Relaxed point defects in La4LiCu3O4Se4 (P-42m)

Each is one defect in a periodic cell, named by the atoms that it adds and removes. Nearby atoms may have rearranged, and its site needn't be the most stable one. Unless it was free, the lattice is the bulk crystal's, which may come from another functional.

One interstitial Li atom (Cu12La16Li5O16Se16, charge +1), loosely relaxed in r2SCAN:
65
Lattice="-11.4965 0 0 0 -11.4965 0 -5.7483 -5.7483 8.8569" pbc="T T T"
O -2.897 -8.641 0.002
O -8.642 -2.893 0.01
La -10.105 -10.099 1.07
La -7.192 -7.189 1.126
La -4.324 -10.077 1.212
La -1.465 -7.204 1.2
La -10.08 -4.325 1.212
La -4.318 -4.318 1.211
La -7.202 -1.464 1.208
La -1.466 -1.464 1.202
Se -10.094 -12.928 2.927
Se -4.334 -12.936 2.925
Se -12.934 -10.083 2.929
Se -4.309 -7.182 2.917
Se -12.939 -4.334 2.925
Se -7.192 -4.303 2.921
Se -7.254 -10.056 3.044
Se -10.048 -7.268 3.045
Li -9.487 -9.508 3.934
Cu -7.856 -7.878 4.031
Cu -8.583 -11.774 4.427
Li -11.549 -11.55 4.448
Li -5.744 -11.534 4.446
Cu -2.879 -11.537 4.404
Cu -5.546 -8.634 4.432
Cu -2.885 -8.636 4.384
Li -11.529 -5.767 4.437
Li -5.754 -5.753 4.415
Cu -2.896 -5.729 4.409
Cu -8.64 -5.575 4.429
Cu -11.532 -2.888 4.407
Cu -8.656 -2.903 4.381
Cu -5.73 -2.897 4.409
Cu -2.901 -2.899 4.391
Cu -11.745 -8.695 4.566
Se -12.971 -12.975 5.893
Se -7.176 -12.99 5.925
Se -4.296 -10.09 5.905
Se -12.995 -7.168 5.923
Se -10.092 -4.306 5.902
Se -4.321 -4.321 5.891
Se -10.163 -10.136 6.01
Se -7.126 -7.132 6.051
La -12.949 -15.821 7.583
La -7.228 -15.81 7.604
La -15.819 -12.953 7.587
La -10.07 -12.962 7.624
La -12.964 -10.067 7.623
La -7.201 -10.081 7.632
La -15.803 -7.232 7.613
La -10.077 -7.205 7.637
O -14.391 -14.39 8.808
O -11.513 -14.402 8.834
O -5.772 -14.379 8.814
O -14.402 -11.515 8.835
O -11.512 -11.508 8.84
O -8.632 -11.516 8.849
O -5.762 -11.518 8.848
O -8.64 -8.639 8.842
O -14.376 -5.771 8.823
O -11.521 -5.759 8.849
O -5.778 -5.775 8.809
O -5.764 -8.652 8.853
O -11.518 -8.631 8.854
O -8.649 -5.76 8.852

One interstitial La atom (Cu12La17Li4O16Se16, charge +3), loosely relaxed in r2SCAN:
65
Lattice="-11.4965 0 0 0 -11.4965 0 -5.7483 -5.7483 8.8569" pbc="T T T"
O -5.746 -11.495 0.008
O -2.876 -11.501 0.013
O -5.743 -8.659 0.007
O -2.875 -8.658 0.006
O -8.654 -5.748 0
O -11.495 -2.88 0.01
O -8.647 -2.877 0.018
O -2.863 -2.869 0.047
O -5.771 -5.774 0.053
O -2.862 -5.777 0.054
O -5.771 -2.867 0.062
La -10.097 -10.102 0.806
La -7.184 -7.184 1.128
La -4.3 -10.079 1.232
La -1.449 -7.192 1.156
La -10.074 -4.304 1.227
La -4.307 -4.313 1.247
La -7.185 -1.454 1.181
La -1.449 -1.455 1.21
Se -4.291 -12.921 2.941
Se -4.326 -7.197 2.909
Se -12.923 -4.306 2.938
Se -7.189 -4.318 2.921
Se -12.86 -10.085 3.046
Se -7.15 -10.066 2.997
Se -10.073 -7.105 2.983
Se -10.1 -12.833 3.05
La -9.933 -9.871 3.892
Cu -7.914 -7.897 4.001
Cu -8.089 -12.103 4.122
Cu -12.159 -8.026 4.074
Cu -14.329 -5.81 4.389
Li -5.745 -5.758 4.419
Cu -5.726 -2.885 4.411
Cu -2.921 -2.937 4.395
Cu -2.928 -11.598 4.49
Li -5.621 -11.525 4.486
Cu -5.602 -8.615 4.466
Cu -3.037 -8.532 4.461
Li -11.512 -5.61 4.499
Cu -8.62 -5.582 4.468
Cu -8.528 -3.014 4.455
Cu -11.598 -2.928 4.477
Li -11.803 -11.803 4.57
Se -4.263 -10.063 5.917
Se -4.308 -4.353 5.877
Se -10.063 -4.257 5.92
Se -13.031 -13.039 6.001
Se -7.111 -12.974 5.997
Se -7.173 -7.178 6.024
Se -12.943 -7.131 6.021
Se -10.145 -10.163 6.495
La -7.258 -15.823 7.547
La -12.894 -15.816 7.568
La -15.804 -12.906 7.556
La -15.807 -7.267 7.553
La -10.059 -12.983 7.67
La -12.968 -10.063 7.676
La -7.183 -10.068 7.675
La -10.061 -7.194 7.685
O -5.784 -14.368 8.716
O -14.355 -5.796 8.736
O -5.793 -5.799 8.716
O -14.367 -14.37 8.757
O -17.238 -11.498 8.851

One interstitial La atom (Cu12La17Li4O16Se16, charge +2, atomic moments summing to 0.6 μB), loosely relaxed in r2SCAN:
65
Lattice="-11.4965 0 0 0 -11.4965 0 -5.7483 -5.7483 8.8569" pbc="T T T"
O -5.744 -11.478 0.003
O -5.74 -8.638 0.011
O -2.865 -8.64 0
O -8.634 -5.744 0.011
O -11.473 -2.875 0
O -8.634 -2.868 0.014
O -5.765 -5.769 0.09
O -2.832 -5.773 0.084
O -5.767 -2.839 0.089
O -2.842 -2.848 0.067
La -10.067 -10.071 0.869
La -4.302 -10.06 1.232
La -7.181 -7.183 1.182
La -1.428 -7.191 1.181
La -10.056 -4.307 1.237
La -7.183 -1.432 1.195
La -1.439 -1.444 1.167
La -4.294 -4.301 1.253
Se -4.294 -12.916 2.947
Se -4.311 -7.174 2.908
Se -7.166 -4.304 2.923
Se -10.092 -12.955 2.99
Se -12.975 -10.083 2.986
Se -7.171 -10.073 2.991
Se -10.076 -7.151 2.98
Se -12.92 -4.294 2.953
La -10.056 -10.025 4.025
Li -12.065 -12.057 4.096
Cu -8.139 -12.091 4.129
Cu -12.124 -8.111 4.109
Cu -8.061 -8.048 4.085
Cu -14.334 -14.321 4.432
Cu -5.636 -8.586 4.435
Cu -3.045 -8.561 4.434
Cu -14.328 -5.792 4.386
Li -5.733 -5.745 4.415
Cu -8.588 -5.623 4.438
Cu -8.569 -3.026 4.427
Cu -5.729 -2.863 4.406
Cu -2.995 -11.578 4.516
Li -5.66 -11.499 4.47
Li -11.492 -5.656 4.475
Cu -11.576 -2.989 4.513
Se -4.285 -10.046 5.928
Se -10.045 -4.286 5.93
Se -4.272 -4.306 5.857
Se -12.95 -12.953 6.019
Se -7.121 -12.968 5.989
Se -12.952 -7.134 6.005
Se -7.138 -7.145 5.992
Se -10.067 -10.076 6.647
La -7.23 -15.805 7.547
La -12.888 -15.795 7.571
La -15.784 -12.897 7.565
La -15.79 -7.244 7.553
La -10.051 -12.952 7.677
La -12.94 -10.056 7.683
La -7.162 -10.062 7.674
La -10.053 -7.176 7.677
O -5.759 -14.36 8.73
O -14.351 -5.77 8.743
O -5.764 -5.771 8.725
O -14.355 -14.358 8.763
O -8.619 -17.229 8.852
O -17.221 -11.497 8.856

One interstitial Cu atom (Cu13La16Li4O16Se16, charge +1), loosely relaxed in r2SCAN:
65
Lattice="-11.4965 0 0 0 -11.4965 0 -5.7483 -5.7483 8.8569" pbc="T T T"
O -8.647 -2.891 0.008
La -10.101 -10.091 1.132
La -7.186 -7.189 1.117
La -4.316 -10.074 1.209
La -1.468 -7.201 1.207
La -10.09 -4.322 1.207
La -4.319 -4.322 1.203
La -7.201 -1.465 1.205
La -1.47 -1.463 1.211
Se -10.123 -12.977 2.91
Se -4.332 -12.934 2.923
Se -12.965 -10.078 2.926
Se -4.329 -7.193 2.917
Se -12.955 -4.343 2.933
Se -7.177 -4.3 2.92
Se -7.234 -10.042 3.011
Se -10.048 -7.246 3.017
Cu -9.342 -9.603 4.083
Cu -7.914 -7.764 4.056
Cu -8.549 -11.867 4.33
Li -11.53 -11.531 4.426
Li -5.735 -11.531 4.444
Cu -2.886 -11.526 4.412
Cu -11.635 -8.655 4.438
Cu -5.608 -8.634 4.427
Cu -2.889 -8.624 4.384
Li -11.536 -5.76 4.438
Li -5.753 -5.753 4.421
Cu -2.895 -5.774 4.411
Cu -8.692 -5.492 4.392
Cu -11.569 -2.898 4.422
Cu -8.675 -2.919 4.376
Cu -5.694 -2.901 4.411
Cu -2.898 -2.89 4.396
Se -12.971 -12.962 5.891
Se -7.177 -12.99 5.907
Se -4.308 -10.084 5.899
Se -12.969 -7.203 5.902
Se -10.107 -4.305 5.917
Se -4.303 -4.333 5.889
Se -10.204 -10.134 6.091
Se -7.099 -7.134 6.07
La -12.961 -15.825 7.596
La -7.217 -15.814 7.595
La -15.82 -12.96 7.597
La -10.072 -12.969 7.622
La -12.983 -10.065 7.622
La -7.201 -10.083 7.626
La -15.801 -7.216 7.623
La -10.082 -7.201 7.632
O -14.394 -14.392 8.818
O -11.511 -14.404 8.83
O -5.775 -14.384 8.826
O -14.409 -11.516 8.838
O -11.514 -11.506 8.829
O -8.633 -11.52 8.845
O -5.768 -11.519 8.845
O -8.642 -8.638 8.838
O -14.379 -5.767 8.839
O -8.646 -5.757 8.847
O -5.78 -5.768 8.825
O -8.639 -14.39 8.85
O -5.77 -8.651 8.851
O -11.522 -8.63 8.853
O -11.518 -5.759 8.852

O in place of one Li atom (Cu12La16Li3O17Se16, charge -1), loosely relaxed in r2SCAN:
64
Lattice="-11.4965 0 0 0 -11.4965 0 -5.7483 -5.7483 8.8569" pbc="T T T"
O -8.628 -8.664 0.042
O -5.718 -8.667 0.034
O -2.864 -8.64 0.018
O -11.479 -5.781 0.033
O -8.598 -5.773 0.009
O -5.733 -5.778 0.011
O -2.836 -5.786 0.036
O -11.466 -2.888 0.023
O -5.734 -2.903 0.013
O -2.841 -2.877 0.043
O -8.617 -0.038 0.025
O -5.726 -0.023 0.034
La -4.262 -10.092 1.236
La -7.194 -7.229 1.233
La -1.412 -7.238 1.236
La -10.033 -4.311 1.234
La -4.28 -4.313 1.226
La -7.194 -1.47 1.24
La -10.133 -10.118 1.259
La -1.383 -1.379 1.262
O -12.577 -10.431 1.857
Se -10.061 -12.945 2.947
Se -7.179 -10.096 2.948
Se -4.383 -7.123 2.877
Se -12.907 -4.329 2.95
Se -4.275 -12.952 2.97
Se -10.044 -7.224 2.969
Se -7.193 -4.307 2.965
Se -13.043 -9.951 3.582
Cu -8.663 -14.344 4.426
Cu -8.671 -11.543 4.448
Li -5.749 -11.518 4.435
Cu -5.792 -8.64 4.421
Li -11.483 -5.757 4.435
Cu -8.611 -5.751 4.446
Cu -14.363 -5.716 4.42
Li -5.76 -5.747 4.437
Cu -5.736 -2.891 4.447
Cu -11.465 -14.337 4.45
Cu -8.596 -8.703 4.457
Cu -3.169 -8.336 4.504
Cu -14.304 -2.91 4.458
Cu -14.352 -11.725 4.582
Cu -11.267 -8.646 4.578
Se -7.168 -12.96 5.909
Se -4.3 -10.075 5.901
Se -12.926 -7.208 5.9
Se -7.175 -7.211 5.894
Se -10.044 -4.339 5.913
Se -4.293 -4.336 5.896
Se -12.902 -13.054 6.015
Se -9.948 -10.103 6.012
La -7.179 -15.826 7.638
La -15.767 -12.977 7.642
La -10.044 -12.951 7.63
La -12.892 -10.103 7.621
La -15.769 -7.233 7.619
La -10.029 -7.238 7.643
La -12.939 -15.833 7.668
La -7.168 -10.065 7.672
O -5.705 -5.803 8.711
O -5.726 -14.367 8.805
O -14.334 -8.665 8.848
O -8.636 -5.784 8.807

O in place of one Li atom (Cu12La16Li3O17Se16, charge -3), loosely relaxed in r2SCAN:
64
Lattice="-11.4965 0 0 0 -11.4965 0 -5.7483 -5.7483 8.8569" pbc="T T T"
O -8.625 -11.506 0.04
O -8.64 -8.629 0.037
O -5.715 -8.634 0.027
O -11.5 -5.804 0.037
O -8.639 -5.806 0.017
O -5.72 -5.805 0.001
O -2.865 -5.812 0.038
O -11.493 -2.9 0.018
O -2.885 -2.893 0.003
O -5.724 -0.019 0.016
La -10.081 -10.117 1.231
La -4.267 -10.102 1.201
La -1.435 -7.258 1.225
La -7.175 -7.204 1.214
La -10.045 -4.322 1.2
La -4.315 -4.327 1.192
La -7.185 -1.484 1.198
La -1.428 -1.446 1.204
Se -12.915 -10.182 2.466
Se -10.018 -12.98 2.906
Se -4.367 -13.022 2.901
Se -7.158 -10.084 2.918
Se -7.203 -4.396 2.923
Se -12.931 -4.332 2.905
Se -10.121 -7.276 3.011
Se -4.262 -7.249 2.97
Cu -14.248 -14.228 4.289
Cu -8.631 -11.56 4.389
Li -5.694 -11.54 4.414
Cu -13.128 -11.408 4.439
Cu -11.407 -8.833 4.386
Cu -8.627 -8.737 4.415
Cu -5.712 -8.679 4.446
Cu -8.637 -5.815 4.415
Li -5.729 -5.786 4.416
Li -11.517 -5.744 4.434
Cu -2.875 -5.715 4.427
Cu -8.607 -2.865 4.386
Cu -5.798 -2.909 4.396
Cu -11.473 -2.846 4.359
Cu -14.45 -8.44 4.623
O -12.996 -9.626 5.314
Se -7.172 -12.983 5.891
Se -7.182 -7.21 5.866
Se -10.015 -4.319 5.857
Se -4.339 -4.294 5.857
Se -12.909 -13.113 5.988
Se -9.864 -10.152 5.988
Se -4.514 -10.107 6.018
Se -12.951 -6.837 6.058
La -12.937 -10.07 7.495
La -7.174 -15.844 7.594
La -15.798 -12.951 7.616
La -10.043 -12.952 7.595
La -7.195 -10.094 7.642
La -15.773 -7.228 7.603
La -10.066 -7.233 7.577
La -12.933 -15.801 7.672
O -8.642 -5.804 8.743
O -5.717 -5.8 8.74
O -8.62 -14.399 8.786
O -5.73 -14.395 8.797
O -14.375 -8.643 8.843
O -11.483 -8.643 8.817

O in place of one Li atom (Cu12La16Li3O17Se16, charge -2, atomic moments summing to 0.8 μB), loosely relaxed in r2SCAN:
64
Lattice="-11.4965 0 0 0 -11.4965 0 -5.7483 -5.7483 8.8569" pbc="T T T"
O -8.628 -8.651 0.049
O -2.879 -8.626 0.018
O -8.589 -5.767 0.007
O -5.731 -5.773 0.012
O -11.457 -2.895 0.034
O -5.735 -2.917 0.006
O -2.852 -2.878 0.049
O -8.61 -0.048 0.036
O -5.723 -11.52 0.067
O -5.709 -8.663 0.065
O -11.481 -5.781 0.07
O -2.842 -5.797 0.065
La -10.187 -10.138 1.249
La -7.192 -7.228 1.233
La -10.034 -4.308 1.232
La -4.273 -4.313 1.233
La -7.195 -1.473 1.232
La -1.368 -1.32 1.249
La -4.224 -10.096 1.255
La -1.409 -7.281 1.255
O -1.051 -10.456 1.495
Se -10.064 -12.942 2.946
Se -7.177 -10.096 2.946
Se -4.386 -7.118 2.91
Se -12.905 -4.332 2.947
Se -4.286 -12.956 2.976
Se -10.044 -7.217 2.977
Se -7.193 -4.313 2.961
Se -13.091 -9.911 3.699
Cu -8.655 -14.351 4.423
Cu -11.471 -14.338 4.44
Cu -8.667 -11.534 4.438
Li -5.766 -11.524 4.438
Cu -5.79 -8.648 4.432
Cu -14.353 -5.718 4.434
Li -11.478 -5.74 4.439
Cu -8.601 -8.707 4.456
Cu -8.614 -5.738 4.453
Li -5.765 -5.739 4.457
Cu -14.296 -2.905 4.454
Cu -5.758 -2.891 4.452
Cu -14.354 -11.739 4.597
Cu -11.264 -8.646 4.598
Cu -3.17 -8.336 4.558
Se -7.184 -12.963 5.912
Se -4.375 -10.093 5.942
Se -7.193 -7.215 5.887
Se -12.908 -7.129 5.944
Se -10.041 -4.323 5.915
Se -4.287 -4.313 5.889
Se -12.891 -13.06 6.023
Se -9.941 -10.111 6.022
La -15.762 -12.955 7.635
La -10.045 -12.956 7.648
La -12.885 -10.115 7.582
La -15.736 -7.265 7.577
La -10.044 -7.242 7.634
La -12.934 -15.836 7.71
La -7.168 -15.833 7.695
La -7.166 -10.07 7.711
O -5.642 -5.864 8.57
O -5.701 -14.321 8.765
O -14.319 -8.683 8.835
O -8.681 -5.803 8.764

O in place of one La atom (Cu12La15Li4O17Se16, charge -3), loosely relaxed in r2SCAN:
64
Lattice="-11.4965 0 0 0 -11.4965 0 -5.7483 -5.7483 8.8569" pbc="T T T"
O -5.69 -11.465 0.075
O -2.861 -11.495 0.058
O -5.68 -8.581 0.1
O -2.878 -8.597 0.086
O -11.477 -5.678 0.087
O -8.586 -5.676 0.105
O -5.72 -5.709 0.085
O -2.854 -5.723 0.092
O -11.5 -2.858 0.067
O -8.599 -2.87 0.098
O -2.865 -2.86 0.087
O -5.733 -2.85 0.093
O -0.069 -0.066 0.1
La -4.268 -10.035 1.288
La -7.209 -7.207 1.307
La -1.358 -7.232 1.268
La -10.041 -4.255 1.294
La -4.288 -4.279 1.308
La -1.375 -1.37 1.322
La -7.235 -1.341 1.27
Se -7.141 -10.077 2.946
Se -10.093 -7.142 2.934
Se -10.026 -12.939 2.98
Se -4.297 -12.896 3.027
Se -12.963 -10.017 2.987
Se -12.901 -4.276 3.028
Se -4.307 -7.131 3.06
Se -7.16 -4.299 3.08
Cu -9.096 -9.088 3.913
Cu -8.589 -11.559 4.444
Li -11.395 -11.383 4.367
Cu -5.702 -8.726 4.378
Cu -11.574 -8.578 4.443
Cu -8.722 -5.76 4.389
Cu -11.411 -14.335 4.5
Cu -8.658 -14.347 4.469
Cu -5.758 -14.3 4.518
Cu -14.152 -14.14 4.472
Li -5.733 -11.469 4.506
Cu -14.343 -11.42 4.499
Cu -14.386 -8.633 4.465
Cu -14.298 -5.744 4.506
Li -11.476 -5.731 4.497
Li -5.615 -5.615 4.575
Se -7.412 -7.424 5.681
Se -12.778 -12.778 5.942
Se -10.002 -9.99 5.946
Se -4.091 -4.088 5.879
Se -7.2 -12.888 5.958
Se -4.311 -10.021 6.002
Se -12.897 -7.19 5.956
Se -10.027 -4.319 5.991
O -6.152 -6.158 6.24
La -12.964 -15.754 7.739
La -15.759 -12.95 7.733
La -10.02 -12.93 7.728
La -12.939 -10.014 7.729
La -7.154 -10.041 7.741
La -10.047 -7.158 7.745
La -7.029 -15.82 7.753
La -15.825 -7.036 7.756
O -14.199 -14.188 8.787
O -5.824 -14.196 8.755
O -14.212 -5.815 8.766

O in place of one La atom (Cu12La15Li4O17Se16, charge -5), loosely relaxed in r2SCAN:
64
Lattice="-11.4965 0 0 0 -11.4965 0 -5.7483 -5.7483 8.8569" pbc="T T T"
O -5.709 -11.482 0.023
O -11.487 -5.691 0.023
O -2.904 -11.536 0.072
O -5.725 -8.602 0.086
O -2.908 -8.586 0.111
O -8.606 -5.718 0.087
O -5.745 -5.732 0.123
O -2.872 -5.726 0.09
O -11.538 -2.898 0.069
O -8.596 -2.906 0.109
O -5.734 -2.863 0.094
O -2.895 -2.892 0.091
O -11.59 -11.586 0.306
La -1.352 -7.236 1.231
La -7.257 -1.342 1.235
La -4.297 -10.048 1.259
La -7.25 -7.247 1.305
La -10.061 -4.28 1.273
La -4.307 -4.299 1.326
La -1.416 -1.413 1.359
Se -7.141 -10.098 2.944
Se -10.103 -7.14 2.937
Se -10.002 -12.95 2.984
Se -4.315 -12.837 2.98
Se -12.97 -9.988 2.98
Se -4.327 -7.135 3.042
Se -12.84 -4.302 2.98
Se -7.154 -4.318 3.05
Cu -8.948 -8.932 4.238
Cu -13.966 -13.956 4.291
Li -11.416 -11.404 4.332
Cu -5.697 -8.686 4.436
Cu -2.923 -8.633 4.448
Cu -8.686 -5.712 4.438
Cu -8.658 -2.909 4.447
Cu -11.388 -14.334 4.481
Cu -5.803 -14.317 4.487
Cu -8.608 -11.485 4.461
Li -5.747 -11.464 4.494
Cu -14.34 -11.384 4.478
Cu -11.505 -8.602 4.456
Cu -14.307 -5.797 4.471
Li -11.465 -5.746 4.488
Li -5.738 -5.75 4.741
Se -3.859 -3.862 5.591
Se -7.56 -7.567 5.67
Se -7.22 -12.898 5.936
Se -12.901 -7.212 5.937
Se -12.747 -12.744 5.96
Se -10.14 -10.13 6.008
Se -4.306 -10.047 6.004
Se -10.055 -4.314 5.999
O -5.68 -5.669 6.527
La -12.994 -15.771 7.685
La -15.773 -12.985 7.686
La -10.039 -12.944 7.749
La -12.944 -10.03 7.741
La -7.195 -10.028 7.697
La -10.032 -7.194 7.704
La -15.927 -6.994 7.746
La -7 -15.924 7.76
O -5.815 -14.207 8.742
O -14.222 -5.809 8.742
O -14.225 -14.22 8.764

O in place of one La atom (Cu12La15Li4O17Se16, charge -4, atomic moments summing to 0.8 μB), loosely relaxed in r2SCAN:
64
Lattice="-11.4965 0 0 0 -11.4965 0 -5.7483 -5.7483 8.8569" pbc="T T T"
O -5.705 -11.476 0.054
O -2.891 -11.516 0.069
O -5.705 -8.597 0.098
O -2.901 -8.593 0.101
O -11.487 -5.693 0.058
O -8.604 -5.7 0.096
O -5.734 -5.726 0.103
O -2.871 -5.732 0.088
O -11.523 -2.884 0.068
O -8.603 -2.891 0.098
O -5.737 -2.863 0.087
O -2.892 -2.884 0.09
O -11.591 -11.587 0.207
La -4.285 -10.046 1.287
La -7.236 -7.227 1.306
La -1.359 -7.24 1.258
La -10.057 -4.273 1.287
La -4.306 -4.296 1.322
La -1.407 -1.399 1.345
La -7.251 -1.345 1.255
Se -10.019 -12.945 2.978
Se -4.304 -12.871 2.999
Se -7.15 -10.08 2.963
Se -12.958 -10.007 2.978
Se -4.309 -7.15 3.046
Se -10.086 -7.146 2.955
Se -12.871 -4.29 3.002
Se -7.169 -4.301 3.049
Cu -8.916 -8.913 4.243
Li -11.415 -11.406 4.332
Cu -14.034 -14.029 4.363
Cu -5.715 -8.683 4.437
Cu -8.685 -5.722 4.439
Cu -8.668 -14.387 4.457
Cu -11.393 -14.337 4.489
Cu -5.783 -14.297 4.473
Cu -8.607 -11.513 4.455
Li -5.743 -11.467 4.498
Cu -14.343 -11.394 4.479
Cu -2.905 -8.653 4.457
Cu -11.515 -8.598 4.45
Cu -14.295 -5.771 4.467
Li -11.465 -5.742 4.495
Li -5.702 -5.701 4.58
Se -7.511 -7.515 5.714
Se -3.958 -3.956 5.703
Se -7.213 -12.901 5.943
Se -12.768 -12.763 5.95
Se -12.904 -7.209 5.939
Se -10.116 -10.109 5.983
Se -4.309 -10.043 6.002
Se -10.05 -4.312 6.001
O -5.76 -5.74 6.356
La -7.019 -15.892 7.734
La -12.977 -15.77 7.709
La -15.774 -12.969 7.715
La -10.033 -12.944 7.733
La -12.946 -10.028 7.736
La -7.182 -10.037 7.719
La -10.041 -7.181 7.719
La -15.901 -7.014 7.722
O -5.827 -14.217 8.749
O -14.228 -5.823 8.741
O -14.215 -14.211 8.774

O in place of one Cu atom (Cu11La16Li4O17Se16, charge -1), loosely relaxed in r2SCAN:
64
Lattice="-11.4965 0 0 0 -11.4965 0 -5.7483 -5.7483 8.8569" pbc="T T T"
O -5.743 -11.501 0.019
O -11.464 -8.658 0.046
O -2.843 -8.636 0.024
O -5.717 -5.767 0.046
O -2.826 -2.875 0.042
O -11.467 -0.026 0.016
O -8.604 -0.034 0.002
O -2.835 -11.496 0.06
La -4.301 -10.034 1.236
La -7.158 -7.211 1.173
La -1.431 -7.192 1.209
La -10.006 -4.312 1.188
La -4.278 -4.318 1.238
La -7.183 -1.476 1.228
La -10.019 -10.097 1.253
La -1.388 -1.462 1.268
Se -10.026 -13.009 2.941
Se -4.324 -12.942 2.946
Se -7.116 -10.031 2.856
Se -4.277 -7.188 2.939
Se -10.04 -7.123 2.877
Se -12.932 -4.351 2.943
Se -7.153 -4.336 2.922
Se -12.863 -10.061 3.036
Cu -8.304 -8.365 4.094
Li -5.849 -11.52 4.428
Cu -2.883 -11.521 4.427
Cu -5.675 -8.662 4.39
Cu -2.871 -8.614 4.421
Cu -11.426 -8.514 4.363
Cu -14.36 -5.761 4.443
Li -5.756 -5.793 4.405
Li -11.477 -5.747 4.432
Cu -8.599 -5.689 4.404
Cu -3.036 -3.027 4.384
Cu -11.43 -2.93 4.407
Cu -8.576 -2.889 4.418
Cu -5.761 -2.888 4.443
Li -11.452 -11.642 4.49
Se -13.065 -13.132 5.822
Se -9.768 -9.658 5.751
Se -7.178 -12.999 5.936
Se -4.302 -10.085 5.889
Se -12.919 -7.192 5.901
Se -7.201 -7.217 5.905
Se -10.031 -4.35 5.918
Se -4.362 -4.408 5.926
O -10.934 -11.085 6.166
La -12.924 -15.83 7.62
La -15.795 -12.983 7.614
La -10.052 -12.932 7.56
La -12.841 -10.131 7.558
La -7.158 -10.071 7.633
La -15.768 -7.219 7.63
La -7.166 -15.806 7.658
La -10.023 -7.167 7.699
O -14.369 -14.415 8.843
O -11.47 -14.379 8.791
O -17.224 -11.515 8.842
O -14.334 -11.521 8.788
O -8.614 -11.492 8.817
O -11.461 -8.652 8.844
O -17.22 -8.641 8.836
O -14.33 -8.64 8.827

O in place of one Cu atom (Cu11La16Li4O17Se16, charge -3), loosely relaxed in r2SCAN:
64
Lattice="-11.4965 0 0 0 -11.4965 0 -5.7483 -5.7483 8.8569" pbc="T T T"
O -11.478 -8.633 0.025
O -2.846 -8.646 0.014
O -5.74 -5.773 0.048
O -5.738 -2.884 0.018
O -11.488 -0.043 0.01
O -2.815 -5.803 0.127
O -2.844 -2.876 0.069
La -4.313 -10.092 1.199
La -7.196 -7.198 1.237
La -10.032 -4.304 1.197
La -4.286 -4.328 1.24
La -7.192 -1.46 1.217
La -10.029 -10.068 1.304
La -1.392 -7.234 1.286
La -1.414 -1.445 1.261
Se -10.014 -13.104 2.895
Se -4.369 -12.985 2.944
Se -13.27 -10.177 2.866
Se -7.003 -10.034 2.852
Se -9.971 -6.881 2.875
Se -7.118 -4.307 2.934
Se -4.311 -7.16 2.953
Se -12.956 -4.286 2.995
O -10.411 -9.848 3.438
Li -11.219 -11.26 4.285
Cu -11.451 -8.443 4.302
Cu -8.69 -9.935 4.407
Cu -2.982 -8.682 4.397
Cu -14.343 -5.794 4.421
Li -5.735 -5.756 4.439
Li -11.444 -5.694 4.412
Cu -8.592 -2.926 4.434
Cu -11.432 -14.353 4.461
Cu -2.913 -14.304 4.451
Cu -2.946 -11.584 4.486
Li -5.857 -11.528 4.451
Cu -5.751 -8.631 4.494
Cu -8.572 -5.656 4.479
Cu -5.721 -2.905 4.465
Se -12.87 -7.283 5.803
Se -12.885 -12.923 5.877
Se -4.343 -10.103 5.943
Se -7.159 -7.155 5.892
Se -4.246 -4.35 5.913
Se -7.159 -13.049 5.951
Se -10.052 -4.311 5.968
Se -9.947 -10.158 6.341
La -12.917 -15.809 7.614
La -7.152 -15.831 7.648
La -15.796 -12.959 7.641
La -12.89 -10.088 7.603
La -7.184 -10.099 7.646
La -15.812 -7.205 7.623
La -10.012 -7.245 7.601
La -10.005 -12.956 7.666
O -14.325 -14.362 8.82
O -11.492 -14.38 8.831
O -14.33 -11.499 8.801
O -14.33 -8.637 8.794
O -5.748 -8.632 8.828
O -14.312 -5.802 8.792
O -11.487 -5.797 8.803
O -8.618 -5.799 8.811
O -17.237 -11.525 8.853

O in place of one Cu atom (Cu11La16Li4O17Se16, charge -2, atomic moments summing to 0.8 μB), loosely relaxed in r2SCAN:
64
Lattice="-11.4965 0 0 0 -11.4965 0 -5.7483 -5.7483 8.8569" pbc="T T T"
O -11.452 -11.506 0.045
O -2.821 -11.499 0.043
O -11.442 -8.648 0.047
O -2.821 -8.639 0.032
O -2.811 -2.86 0.026
O -8.595 -0.006 0.009
O -5.7 -5.747 0.165
La -4.294 -10.026 1.202
La -7.153 -7.208 1.209
La -1.421 -7.181 1.193
La -10.004 -4.308 1.17
La -4.263 -4.303 1.24
La -7.168 -1.46 1.21
La -10.007 -10.077 1.276
La -1.379 -1.452 1.268
Se -10.024 -13.005 2.94
Se -4.348 -12.937 2.922
Se -7.087 -9.993 2.871
Se -4.256 -7.186 2.931
Se -10.024 -7.126 2.902
Se -12.925 -4.378 2.92
Se -7.159 -4.322 2.921
Se -12.888 -10.066 3.002
Cu -8.283 -8.378 4.261
Cu -3.157 -3.159 4.278
Li -5.843 -11.505 4.426
Cu -2.891 -11.5 4.393
Cu -14.353 -8.619 4.418
Cu -11.466 -8.574 4.41
Cu -5.659 -8.626 4.417
Cu -14.357 -5.792 4.438
Li -11.464 -5.76 4.427
Li -5.715 -5.756 4.376
Cu -8.573 -5.713 4.421
Cu -11.428 -2.928 4.384
Cu -8.579 -2.882 4.42
Cu -5.791 -2.885 4.432
Li -11.341 -11.515 4.52
Se -13.221 -13.28 5.663
Se -9.707 -9.651 5.71
Se -7.159 -12.998 5.94
Se -4.286 -10.078 5.89
Se -12.919 -7.177 5.909
Se -7.069 -7.102 5.93
Se -4.365 -4.414 5.943
Se -10.025 -4.343 5.909
O -11.414 -11.492 6.313
La -10.08 -12.86 7.539
La -12.921 -15.808 7.617
La -15.78 -12.976 7.613
La -12.792 -10.149 7.553
La -7.166 -10.044 7.601
La -15.76 -7.208 7.648
La -9.993 -7.181 7.647
La -7.153 -15.796 7.661
O -11.475 -14.361 8.778
O -14.325 -11.531 8.793
O -8.589 -11.469 8.818
O -5.721 -11.504 8.813
O -17.222 -8.63 8.833
O -11.439 -8.625 8.844
O -11.479 -5.742 8.844
O -14.361 -14.405 8.855
O -14.34 -8.615 8.855
